Relaxed crystal structures

Y2GaSn (P21/m), relaxed in r2SCAN:
{"group": "P2_1/m", "cell": {"a": 5.996, "b": 4.134, "c": 8.7, "beta": 107.64}, "sites": [["Y", "2e", 0.1977, 0.25, 0.4256], ["Y", "2e", 0.7186, 0.25, 0.9363], ["Ga", "2e", 0.1216, 0.25, 0.7923], ["Sn", "2e", 0.6268, 0.25, 0.2891]]}

Y2SnSb (R-3m), relaxed in r2SCAN:
{"group": "R-3m", "cell": {"a": 4.266, "c": 22.825}, "sites": [["Y", "6c", 0, 0, 0.2471], ["Sn", "3a", 0, 0, 0], ["Sb", "3b", 0, 0, 0.5]]}

Y2GeSi (P21/m), relaxed in r2SCAN:
{"group": "P2_1/m", "cell": {"a": 5.733, "b": 3.896, "c": 8.348, "beta": 107.61}, "sites": [["Y", "2e", 0.2065, 0.25, 0.4287], ["Y", "2e", 0.7124, 0.25, 0.9317], ["Si", "2e", 0.1305, 0.25, 0.7899], ["Ge", "2e", 0.6297, 0.25, 0.2903]]}

Y2SnSb (Cmcm), relaxed in r2SCAN:
{"group": "Cmcm", "cell": {"a": 4.468, "b": 23.867, "c": 4.326}, "sites": [["Y", "4c", 0, 0.0624, 0.25], ["Y", "4c", 0, 0.3162, 0.25], ["Sn", "4c", 0, 0.4536, 0.25], ["Sb", "4c", 0, 0.1877, 0.25]]}

Y16Sn15 (Pmm2), no spin, relaxed in r2SCAN:
{"group": "Pmm2", "cell": {"a": 8.914, "b": 8.609, "c": 11.403}, "sites": [["Y", "1a", 0, 0, 0.132], ["Y", "1b", 0, 0.5, 0.1345], ["Y", "1c", 0.5, 0, 0.1369], ["Y", "1d", 0.5, 0.5, 0.135], ["Y", "2g", 0, 0.2511, 0.8609], ["Y", "2h", 0.5, 0.2499, 0.865], ["Y", "2e", 0.249, 0, 0.6345], ["Y", "2f", 0.2409, 0.5, 0.6337], ["Y", "4i", 0.2475, 0.2505, 0.3651], ["Sn", "1b", 0, 0.5, 0.404], ["Sn", "1c", 0.5, 0, 0.41], ["Sn", "1d", 0.5, 0.5, 0.407], ["Sn", "2g", 0, 0.2395, 0.5821], ["Sn", "2h", 0.5, 0.2534, 0.5936], ["Sn", "2e", 0.2495, 0, 0.9066], ["Sn", "2f", 0.2507, 0.5, 0.9061], ["Sn", "4i", 0.2491, 0.2503, 0.0931]]}

Y2AlSi (P21/m), relaxed in r2SCAN:
{"group": "P2_1/m", "cell": {"a": 5.853, "b": 3.978, "c": 8.486, "beta": 107.92}, "sites": [["Y", "2e", 0.2031, 0.25, 0.4239], ["Y", "2e", 0.7194, 0.25, 0.9338], ["Si", "2e", 0.1443, 0.25, 0.7886], ["Al", "2e", 0.639, 0.25, 0.2854]]}

Y2BeSi (Amm2), relaxed in r2SCAN:
{"group": "Amm2", "cell": {"a": 3.902, "b": 4.137, "c": 10.705}, "sites": [["Y", "2a", 0, 0, 0], ["Y", "2b", 0.5, 0, 0.2843], ["Be", "2a", 0, 0, 0.6991], ["Si", "2b", 0.5, 0, 0.5797]]}

Y2RuSi (Amm2), relaxed in r2SCAN:
{"group": "Amm2", "cell": {"a": 3.808, "b": 4.254, "c": 10.826}, "sites": [["Y", "2a", 0, 0, 0], ["Y", "2b", 0.5, 0, 0.2805], ["Ru", "2a", 0, 0, 0.7225], ["Si", "2b", 0.5, 0, 0.5826]]}

Y2AlSi (Amm2), relaxed in r2SCAN:
{"group": "Amm2", "cell": {"a": 3.987, "b": 4.327, "c": 10.883}, "sites": [["Y", "2a", 0, 0, 0], ["Y", "2b", 0.5, 0, 0.2839], ["Al", "2a", 0, 0, 0.7117], ["Si", "2b", 0.5, 0, 0.5677]]}

Y2AlGe (P21/m), relaxed in r2SCAN:
{"group": "P2_1/m", "cell": {"a": 5.863, "b": 4.004, "c": 8.536, "beta": 107.5}, "sites": [["Y", "2e", 0.2038, 0.25, 0.425], ["Y", "2e", 0.7153, 0.25, 0.9333], ["Ge", "2e", 0.1379, 0.25, 0.7911], ["Al", "2e", 0.6367, 0.25, 0.2872]]}

Y2AlSi (P21/m), relaxed in PBEsol:
{"group": "P2_1/m", "cell": {"a": 5.783, "b": 3.944, "c": 8.396, "beta": 107.66}, "sites": [["Y", "2e", 0.201, 0.25, 0.4239], ["Y", "2e", 0.7193, 0.25, 0.9343], ["Si", "2e", 0.1415, 0.25, 0.7897], ["Al", "2e", 0.6361, 0.25, 0.2867]]}

Y2BiSb (R-3m), relaxed in r2SCAN:
{"group": "R-3m", "cell": {"a": 4.429, "c": 21.712}, "sites": [["Y", "6c", 0, 0, 0.2483], ["Bi", "3a", 0, 0, 0], ["Sb", "3b", 0, 0, 0.5]]}
